Relaxed surfaces of Pr3Co13B2 (P6/mmm)

Miller indices refer to the conventional cell with roughly a = 5.1 Å, c = 10.8 Å. A slab's termination, or an adsorbate's site, needn't be the most stable one. Unless it was free, the lattice is the bulk crystal's, which may come from another functional.

A (10-10) slab (6 B, 39 Co and 9 Pr atoms, net moment 55.6 μB), relaxed in r2SCAN with the first 18 atoms held:
54
Lattice="5.1297 0 0 0 10.5964 0 0 0 27.4065" pbc="T T F"
Pr 2.565 0 12.222
Co 0 1.444 12.222
Pr 2.565 3.41 12.222
Co 0 5.298 12.222
Pr 2.565 7.186 12.222
Co 0 9.152 12.222
B 0 0 13.703
Co 0 3.411 13.703
Co 0 7.185 13.703
Co 1.282 1.444 14.444
Co 3.847 1.444 14.444
Co 1.282 5.298 14.444
Co 3.847 5.298 14.444
Co 1.282 9.152 14.444
Co 3.847 9.152 14.444
B 2.565 0 15.184
Co 2.565 3.411 15.184
Co 2.565 7.185 15.184
Pr 0 0 7.532
Pr 0 3.41 7.819
Pr 0 7.186 7.819
Co 2.565 1.521 7.859
Co 2.565 9.076 7.859
Co 2.565 5.298 8.126
B 2.565 0 9.176
Co 2.565 3.372 9.394
Co 2.565 7.224 9.394
Co 1.24 1.406 9.92
Co 3.89 1.406 9.92
Co 1.24 9.191 9.92
Co 3.89 9.191 9.92
Co 1.237 5.298 10.058
Co 3.892 5.298 10.058
B 0 0 10.733
Co 0 3.363 10.685
Co 0 7.234 10.685
Pr 0 0 16.616
Co 2.565 1.468 16.685
Pr 0 3.42 16.698
Co 2.565 5.298 16.681
Pr 0 7.176 16.698
Co 2.565 9.128 16.685
B 2.565 0 18.131
Co 2.565 3.356 18.424
Co 2.565 7.24 18.424
Co 1.283 5.298 18.891
Co 3.846 5.298 18.891
Co 1.318 1.348 18.996
Co 3.812 1.348 18.996
Co 1.318 9.249 18.996
Co 3.812 9.249 18.996
Co 0 3.353 19.467
Co 0 7.244 19.467
B 0 0 19.586

A (0001) slab (2 B, 13 Co and 3 Pr atoms, net moment 18.6 μB), relaxed in r2SCAN with the first 6 atoms held:
18
Lattice="5.1297 0 0 -2.5648 4.4424 0 0 0 24.1906" pbc="T T F"
Co 2.565 0 10.669
Co -1.282 2.221 10.669
Co 1.282 2.221 10.669
Pr 0 0 12.635
Co 2.565 1.481 12.636
Co 0 2.962 12.636
Co 2.565 0 7.83
Co -1.282 2.221 7.83
Co 1.282 2.221 7.83
Pr 0 0 9.108
B 2.565 1.481 9.211
B 0 2.962 9.211
Co 2.565 0 14.528
Co -1.282 2.221 14.528
Co 1.282 2.221 14.528
Co 2.565 1.481 16.308
Co 0 2.962 16.308
Pr 0 0 16.632

A (10-11) slab (6 B, 39 Co and 9 Pr atoms, net moment 54.2 μB), relaxed in r2SCAN with the first 18 atoms held:
54
Lattice="5.1297 0 0 2.5648 11.4899 0 0 0 27.0909" pbc="T T F"
Pr 2.565 1.427 11.877
B 2.565 9.2 11.924
Co 5.13 5.481 11.971
Co 3.847 7.581 12.048
Co 6.412 7.581 12.048
Co 5.13 3.169 12.607
Co 5.13 0.856 13.243
Co 3.847 10.246 13.165
Co 6.412 10.246 13.165
Pr 2.565 4.91 13.337
B 5.13 8.627 13.29
Co 5.13 6.723 14.097
Co 2.565 0.283 14.609
Co 1.282 2.31 14.655
Co 3.847 2.31 14.655
Co 5.13 4.336 14.702
Pr 2.565 8.055 14.655
Co 5.13 9.387 15.214
Pr 5.121 2.838 7.765
B 5.134 10.855 7.904
Co 3.831 9.401 8.001
Co 6.44 9.404 7.997
Co 2.59 7.174 8.076
Co 2.58 4.798 8.731
Co 1.278 0.42 8.918
Co 3.853 0.423 8.921
Pr 5.168 6.6 9.151
B 2.566 10.371 9.223
Co 2.556 2.428 9.272
Co 2.566 8.466 10.016
Co 5.134 1.982 10.373
Co 1.259 3.991 10.581
Co 3.878 3.988 10.574
Co 2.609 6.072 10.639
Pr 5.131 9.785 10.591
Co 2.565 11.127 11.113
B 5.133 7.482 16.019
Pr 2.57 11.207 15.959
Co 2.556 3.796 16.07
Co 3.896 5.864 16.235
Co 6.368 5.867 16.24
Co 2.57 1.428 16.677
Co 3.887 8.479 17.299
Co 6.378 8.471 17.299
B 2.568 6.889 17.397
Pr 5.129 3.253 17.46
Co 5.136 10.468 17.537
Co 2.576 5.043 18.192
Co 2.565 10.115 18.523
Co 1.281 0.641 18.588
Co 3.857 0.637 18.602
Co 2.568 2.73 18.621
Pr 5.156 6.407 19.077
Co 2.593 7.798 19.125

A (11-23) slab (10 B, 65 Co and 15 Pr atoms, net moment 92.7 μB), relaxed in r2SCAN with the first 26 atoms held:
90
Lattice="8.8849 0 0 4.4424 13.0954 0 0 0 25.748" pbc="T T F"
Co 2.962 2.8 10.964
Co 5.923 2.8 10.964
Pr 8.885 2.801 10.965
Co 2.221 5.145 11.082
Co 6.664 5.145 11.082
Co 8.885 8.236 11.742
Co 4.442 12.861 11.931
Co 4.442 4.391 12.12
Co 6.664 7.482 12.78
Co 11.106 7.482 12.78
Pr 4.442 9.827 12.897
Co 7.404 9.827 12.897
Co 10.366 9.827 12.897
Co 1.481 1.293 13.04
Pr 4.442 1.294 13.04
Co 7.404 1.293 13.04
B 2.962 5.56 12.968
B 5.923 5.56 12.968
Pr 8.885 5.56 12.968
Co 6.664 12.108 12.968
Co 11.106 12.108 12.968
Co 2.221 3.638 13.157
Co 6.664 3.638 13.157
Co 4.442 6.729 13.817
Co 8.885 11.354 14.006
Co 8.885 2.884 14.195
Co 8.885 2.723 8.08
Co 4.442 7.564 8.111
Pr 8.885 8.244 8.435
Pr 4.442 12.753 8.52
Pr 4.442 4.292 8.613
B 2.917 8.567 8.812
B 5.968 8.567 8.812
Co 6.677 10.501 8.796
Co 11.093 10.501 8.796
Co 7.581 12.754 8.827
Co 10.189 12.754 8.827
Co 2.206 2.007 8.909
Co 6.679 2.007 8.909
Co 7.478 4.347 9.038
Co 10.292 4.347 9.038
Co 2.293 6.67 9.088
Co 6.592 6.67 9.088
Co 4.442 9.758 9.477
Co 4.442 1.358 9.79
Co 8.885 5.948 10.073
Co 6.75 9 10.644
Co 11.019 9 10.644
Pr 8.885 11.249 10.799
Co 5.861 11.341 10.762
Co 11.909 11.341 10.762
Co 2.209 0.471 10.855
Co 6.676 0.471 10.855
Pr 4.442 7.069 10.894
B 7.4 7.073 10.898
B 10.37 7.073 10.898
Co 2.233 6.016 14.865
Co 6.652 6.016 14.865
Co 3.011 8.278 14.946
Co 5.874 8.278 14.946
Pr 8.885 8.36 14.932
Pr 4.442 4.045 15.029
B 1.484 4.062 15.032
B 7.401 4.062 15.032
Co 6.684 10.64 15.077
Co 11.086 10.64 15.077
Pr 4.442 13.003 15.127
Co 7.479 12.879 15.187
Co 10.291 12.879 15.187
Co 2.12 2.141 15.299
Co 6.765 2.141 15.299
Co 8.885 5.199 15.838
Co 4.442 9.777 16.126
Co 4.442 1.356 16.468
Co 2.281 4.471 16.835
Co 6.604 4.471 16.835
Co 7.538 6.85 16.879
Co 10.231 6.85 16.879
Co 6.619 9.153 16.929
Co 11.151 9.153 16.929
B 2.917 2.582 17.106
B 5.968 2.582 17.106
Co 5.755 11.529 17.077
Co 12.015 11.529 17.077
Co 2.284 0.615 17.176
Co 6.601 0.615 17.176
Pr 4.442 6.796 17.278
Pr 8.885 11.332 17.394
Pr 8.885 2.891 17.473
Co 4.442 3.566 17.82

A (10-12) slab (8 B, 52 Co and 12 Pr atoms, net moment 71.7 μB), relaxed in r2SCAN with the first 26 atoms held:
72
Lattice="5.1297 0 0 0 13.8284 0 0 0 28.4803" pbc="T T F"
Co 1.282 10.752 12.112
Co 3.847 10.752 12.112
Pr 2.565 7.879 12.601
B 2.565 3.363 12.68
Co 2.565 12.674 12.757
Co 2.565 1.304 12.886
Co 1.282 4.945 13.04
Co 3.847 4.945 13.04
Co 0 6.928 13.737
Pr 0 2.411 13.814
Co 0 9.325 13.814
Co 0 11.723 13.892
Co 1.282 13.705 14.588
Co 3.847 13.705 14.588
Co 2.565 3.518 14.742
B 2.565 1.46 14.949
Co 2.565 5.976 14.871
Pr 2.565 10.772 15.027
Co 1.282 7.898 15.516
Co 3.847 7.898 15.516
Pr 0 5.024 16.005
B 0 0.508 16.084
Co 0 9.82 16.161
Co 0 12.278 16.29
Co 1.282 2.091 16.444
Co 3.847 2.091 16.444
Co 1.283 5.729 7.913
Co 3.846 5.729 7.913
Co 2.565 9.232 8.042
B 2.565 7.193 8.134
Pr 2.565 2.611 8.193
Co 2.565 11.62 8.266
Co 1.268 13.581 8.849
Co 3.861 13.581 8.849
Pr 0 10.668 8.907
B 0 6.209 9.334
Co 0 4.139 9.414
Co 0 1.617 9.514
Co 1.222 7.835 9.504
Co 3.908 7.835 9.504
Co 2.565 9.768 10.268
Pr 2.565 5.303 10.43
Co 2.565 0.77 10.499
Co 2.565 12.156 10.484
Co 1.29 2.751 11.167
Co 3.84 2.751 11.167
Co 0 6.383 11.331
Co 0 8.857 11.391
B 0 4.334 11.533
Pr 0 13.552 11.656
Co 2.565 4.031 17.164
Co 2.565 8.942 17.195
Pr 2.565 13.357 17.218
Co 2.565 6.497 17.273
Co 0 0.61 18.099
Co 1.232 10.781 18.118
Co 3.898 10.781 18.118
Co 0 3.079 18.265
B 0 12.404 18.345
Pr 0 7.884 18.445
Co 1.342 5.028 18.99
Co 3.787 5.028 18.99
Co 2.565 9.368 19.508
B 2.565 11.445 19.548
Pr 2.565 2.144 19.624
Co 2.565 6.875 19.842
Co 1.308 13.004 19.765
Co 3.821 13.004 19.765
Co 0 1.146 20.303
Co 0 3.554 20.463
Co 0 6.02 20.585
Pr 0 10.829 20.788

A (11-20) slab (10 B, 65 Co and 15 Pr atoms, net moment 92.5 μB), relaxed in r2SCAN:
90
Lattice="8.8849 0 0 0 10.5964 0 0 0 28.3842" pbc="T T F"
Co 1.998 1.546 7.838
Co 1.998 9.05 7.838
Co 1.954 5.298 8.061
Pr 4.543 0 8.88
B 1.498 0 8.998
Co 8.814 1.329 8.967
Pr 4.401 3.448 9.047
Pr 4.401 7.149 9.047
Co 8.814 9.268 8.967
Co 1.275 3.358 9.108
Co 1.275 7.238 9.108
B 7.413 0 9.189
Co 8.783 5.298 9.18
Co 7.522 3.331 9.298
Co 7.522 7.266 9.298
Co 2.345 1.411 10.23
Co 2.345 9.186 10.23
Co 6.603 1.401 10.266
Co 6.659 5.298 10.281
Co 6.603 9.195 10.266
Co 2.281 5.298 10.362
Pr 0.052 0 11.613
B 2.989 0 11.579
B 5.914 0 11.62
Co 4.458 1.451 11.557
Co 3.014 3.402 11.594
Co 5.946 3.395 11.584
Co 4.527 5.298 11.598
Co 3.014 7.195 11.594
Co 5.946 7.202 11.584
Co 4.458 9.146 11.557
Pr 0.047 3.427 11.703
Pr 0.047 7.169 11.703
Co 2.266 1.436 12.894
Co 6.676 1.42 12.888
Co 6.691 5.298 12.896
Co 2.266 9.161 12.894
Co 6.676 9.176 12.888
Co 2.306 5.298 12.95
B 1.513 0 14.192
Pr 4.453 0 14.192
B 7.419 0 14.192
Co 0.02 1.446 14.192
Co 1.572 3.377 14.192
Pr 4.54 3.406 14.192
Co 7.401 3.384 14.192
Co 0 5.298 14.192
Co 1.572 7.219 14.192
Pr 4.54 7.19 14.192
Co 7.401 7.212 14.192
Co 0.02 9.151 14.192
Co 2.306 5.298 15.434
Co 2.266 1.436 15.49
Co 6.676 1.42 15.497
Co 6.691 5.298 15.489
Co 2.266 9.161 15.49
Co 6.676 9.176 15.497
Pr 0.047 3.427 16.682
Pr 0.047 7.169 16.682
Pr 0.052 0 16.771
B 2.989 0 16.805
B 5.914 0 16.765
Co 4.458 1.451 16.827
Co 3.014 3.402 16.79
Co 5.946 3.395 16.8
Co 4.527 5.298 16.786
Co 3.014 7.195 16.79
Co 5.946 7.202 16.8
Co 4.458 9.146 16.827
Co 2.281 5.298 18.022
Co 6.603 1.401 18.118
Co 6.659 5.298 18.104
Co 6.603 9.195 18.118
Co 2.345 1.411 18.154
Co 2.345 9.186 18.154
Co 7.522 3.331 19.086
Co 7.522 7.266 19.086
B 7.413 0 19.196
Co 8.783 5.298 19.205
Co 1.275 3.358 19.277
Pr 4.401 3.448 19.337
Pr 4.401 7.149 19.337
Co 1.275 7.238 19.277
B 1.498 0 19.387
Co 8.814 1.329 19.417
Co 8.814 9.268 19.417
Pr 4.543 0 19.504
Co 1.954 5.298 20.324
Co 1.998 1.546 20.546
Co 1.998 9.05 20.546

A (20-21) slab (10 B, 65 Co and 15 Pr atoms, net moment 92 μB), relaxed in r2SCAN with the first 36 atoms held:
90
Lattice="5.1297 0 0 2.5648 21.6533 0 0 0 27.4509" pbc="T T F"
Pr 2.565 6.122 11.725
Co 5.13 13.102 11.675
B 2.565 20.438 11.7
Co 5.13 8.046 12.128
Co 3.847 18.872 12.128
Co 6.412 18.872 12.128
Co 5.13 2.123 12.399
Pr 2.565 9.46 12.424
Co 5.13 16.796 12.449
Co 1.282 0.047 12.721
Co 3.847 0.047 12.721
Co 5.13 10.873 12.721
Pr 2.565 12.797 13.124
B 5.13 20.134 13.149
Co 5.13 5.817 13.174
Co 1.282 3.818 13.511
Co 3.847 3.818 13.511
Co 5.13 14.645 13.511
Co 2.565 1.82 13.849
B 5.13 9.156 13.874
Pr 2.565 16.493 13.899
Co 1.282 7.59 14.302
Co 3.847 7.59 14.302
Co 5.13 18.417 14.302
Co 2.565 5.513 14.623
Co 5.13 12.494 14.573
Pr 2.565 19.83 14.598
Co 1.282 10.418 14.895
Co 3.847 10.418 14.895
Co 5.13 21.244 14.895
Pr 5.13 1.515 15.298
B 2.565 8.852 15.323
Co 5.13 16.188 15.348
Co 2.565 3.363 15.685
Co 3.847 14.189 15.685
Co 6.412 14.189 15.685
Pr 5.273 10.113 7.87
Co 2.725 8.84 7.992
Co 2.598 11.748 8.424
Pr 5.127 13.592 8.784
Co 2.558 6.684 8.996
Co 1.289 4.705 9.301
Co 3.848 4.7 9.305
B 2.586 10.08 9.503
Co 2.552 15.455 9.489
Pr 5.125 17.39 9.624
Co 5.125 2.65 9.696
Co 1.293 8.528 9.947
Co 3.89 8.509 9.945
Co 5.141 6.528 10.026
Co 2.564 19.258 10.081
Pr 5.131 20.82 10.064
Co 2.568 13.301 10.304
Co 3.919 11.307 10.456
Co 6.374 11.302 10.45
Co 5.131 0.508 10.642
Pr 2.56 2.426 10.975
B 5.154 9.758 10.975
Co 2.566 17.084 11.137
Co 5.121 4.317 11.353
Co 3.883 15.07 11.374
Co 6.372 15.07 11.381
Co 2.603 12.131 16.002
B 5.126 19.502 16.025
Pr 5.13 5.165 16.12
Co 2.565 7.075 16.473
Co 2.555 16.003 16.622
Co 3.854 18.028 16.591
Co 6.395 18.028 16.592
Pr 5.132 8.517 16.726
Co 2.564 1.088 16.956
Co 2.566 9.905 17.069
Co 3.88 20.639 17.144
Co 6.375 20.639 17.142
B 2.561 19.203 17.439
Pr 5.166 11.896 17.564
Co 2.58 13.746 17.646
Co 1.278 2.868 17.844
Co 3.851 2.867 17.844
Co 2.566 4.854 17.797
Co 5.128 0.852 17.979
B 2.566 8.191 18.194
Pr 5.117 15.867 18.152
Co 2.59 11.539 18.724
Co 5.13 4.647 18.834
Co 1.321 6.694 18.76
Co 3.814 6.696 18.759
Co 1.303 9.36 19.222
Co 3.839 9.36 19.217
B 5.134 7.936 19.55

A (11-22) slab (10 B, 65 Co and 15 Pr atoms, net moment 92.9 μB), relaxed in r2SCAN with the first 32 atoms held:
90
Lattice="8.8849 0 0 0 11.7727 0 0 0 27.1028" pbc="T T F"
Co 2.221 6.561 11.768
Co 6.664 6.561 11.768
Co 0 9.72 11.872
Pr 0 4.233 12.065
Co 2.962 4.232 12.065
Co 5.923 4.232 12.065
Co 2.221 1.975 12.397
Co 6.664 1.975 12.397
Co 1.481 11.49 12.729
Pr 4.442 11.489 12.729
Co 7.404 11.49 12.729
Co 4.442 6.002 12.922
Co 2.221 9.161 13.027
Co 6.664 9.161 13.027
Co 0 1.416 13.551
Pr 0 7.302 13.551
B 2.962 7.302 13.551
B 5.923 7.302 13.551
Co 2.221 5.444 14.076
Co 6.664 5.444 14.076
Co 4.442 8.603 14.181
Co 1.481 3.115 14.374
Pr 4.442 3.115 14.374
Co 7.404 3.115 14.374
Co 2.221 0.857 14.706
Co 6.664 0.857 14.706
Pr 0 10.372 15.037
Co 2.962 10.373 15.038
Co 5.923 10.373 15.038
Co 0 4.885 15.231
Co 2.221 8.044 15.335
Co 6.664 8.044 15.335
Pr 4.343 1.79 7.96
Co 1.951 4.046 8.036
Co 1.253 1.759 8.286
Co 7.517 1.776 8.335
Co 4.416 8.441 8.418
Pr 8.879 9.183 8.624
Co 6.629 11.388 8.551
Co 2.249 11.456 8.594
Co 8.735 3.641 9.029
B 2.902 9.536 8.962
B 5.94 9.515 8.96
Co 4.429 10.832 9.398
Pr 4.417 5.434 9.542
Co 2.254 7.709 9.522
Co 6.604 7.727 9.531
Co 1.342 5.457 9.781
Co 7.483 5.466 9.865
Co 6.578 3.165 10.017
Co 2.247 3.078 10.059
Co 5.887 0.88 10.318
Co 3.019 0.845 10.402
Pr 8.866 0.728 10.481
Co 8.878 7.173 10.636
Co 2.123 10.269 10.679
Co 6.736 10.277 10.675
Co 4.468 2.599 11.167
B 1.484 8.424 11.257
Pr 4.433 8.435 11.26
B 7.396 8.434 11.251
B 1.484 6.181 15.846
Pr 4.433 6.17 15.843
Co 4.468 0.233 15.936
B 7.396 6.17 15.852
Co 2.123 4.335 16.424
Co 6.736 4.328 16.428
Co 8.878 7.432 16.467
Pr 8.866 2.104 16.622
Co 3.019 1.987 16.701
Co 5.887 1.952 16.785
Co 2.247 11.527 17.044
Co 6.578 11.44 17.086
Co 7.483 9.139 17.238
Co 1.342 9.148 17.322
Co 2.254 6.896 17.58
Co 6.604 6.878 17.572
Pr 4.417 9.171 17.561
Co 4.429 3.773 17.705
B 2.902 5.069 18.14
B 5.94 5.09 18.143
Co 8.735 10.964 18.074
Co 2.249 3.149 18.509
Pr 8.879 5.422 18.479
Co 6.629 3.217 18.551
Co 4.416 6.164 18.685
Co 1.253 1.073 18.817
Co 7.517 1.056 18.768
Pr 4.343 1.043 19.143
Co 1.951 10.559 19.067

A (11-21) slab (10 B, 65 Co and 15 Pr atoms, net moment 91.8 μB), relaxed in r2SCAN with the first 36 atoms held:
90
Lattice="8.8849 0 0 4.4424 10.9024 0 0 0 28.3641" pbc="T T F"
Co 8.885 3.339 11.859
Co 6.664 10.194 12.199
Co 11.106 10.194 12.199
Pr 4.442 5.174 12.303
Co 7.404 5.173 12.303
Co 10.366 5.173 12.303
Co 8.885 7.085 12.766
Co 2.221 3.038 13.106
Co 6.664 3.038 13.106
Pr 4.442 8.489 13.106
B 7.404 8.489 13.106
B 10.366 8.489 13.106
Co 8.885 9.893 13.445
Co 2.962 0.902 13.908
Co 5.923 0.902 13.908
Pr 8.885 0.901 13.908
Co 6.664 6.783 14.012
Co 11.106 6.783 14.012
Co 4.442 2.736 14.352
Co 6.664 9.591 14.692
Co 11.106 9.591 14.692
Co 2.962 4.57 14.796
Co 5.923 4.57 14.796
Pr 8.885 4.571 14.796
Co 4.442 6.481 15.259
Co 2.221 2.434 15.598
Co 6.664 2.434 15.598
B 5.923 7.885 15.598
Pr 8.885 7.885 15.598
B 11.847 7.885 15.598
Co 4.442 9.289 15.938
Co 1.481 0.298 16.401
Pr 4.442 0.298 16.401
Co 7.404 0.298 16.401
Co 6.664 6.18 16.505
Co 11.106 6.18 16.505
Co 8.863 8.428 7.87
Pr 4.421 9.046 8.013
B 7.385 9.582 8.236
B 10.322 9.609 8.225
Co 4.402 0.082 8.367
Co 6.399 4.082 8.39
Pr 8.817 1.913 8.876
Co 3.057 1.931 9.142
Co 5.69 1.967 9.068
Co 6.717 7.952 9.139
Co 11.014 7.999 9.126
Co 4.29 3.93 9.45
Co 11.202 10.754 9.545
Pr 8.85 5.77 9.607
Co 6.516 10.731 9.55
Co 5.783 5.846 9.788
Co 3.018 5.87 9.911
Co 4.423 7.701 10.344
Co 2.148 3.653 10.53
Co 6.692 3.622 10.597
B 5.921 9.07 10.62
Pr 8.871 9.142 10.638
B 11.823 9.085 10.611
Co 4.432 10.474 10.837
Co 1.455 1.493 11.372
Co 7.417 1.479 11.374
Pr 4.43 1.529 11.513
Co 6.675 7.356 11.537
Co 11.068 7.356 11.54
Co 8.926 2.148 16.915
Pr 4.429 3.895 17.143
Co 6.564 8.958 17.234
Co 11.213 8.962 17.239
Co 7.429 4.001 17.401
Co 10.366 3.999 17.452
Co 8.884 5.949 17.874
Co 6.708 1.859 18.104
B 7.362 7.264 18.062
B 10.397 7.287 18.051
Co 2.156 1.817 18.181
Pr 4.443 7.15 18.258
Co 8.877 8.579 18.446
Co 7.519 10.498 18.834
Co 10.195 10.514 18.885
Pr 4.427 10.623 18.945
Co 6.771 5.562 19.006
Co 10.96 5.614 19.036
Co 4.302 1.564 19.241
Co 5.745 3.54 19.539
Co 3.128 3.579 19.532
Co 6.85 8.311 19.637
Co 10.884 8.345 19.64
Pr 8.829 3.599 19.927
Co 6.364 1.337 20.294
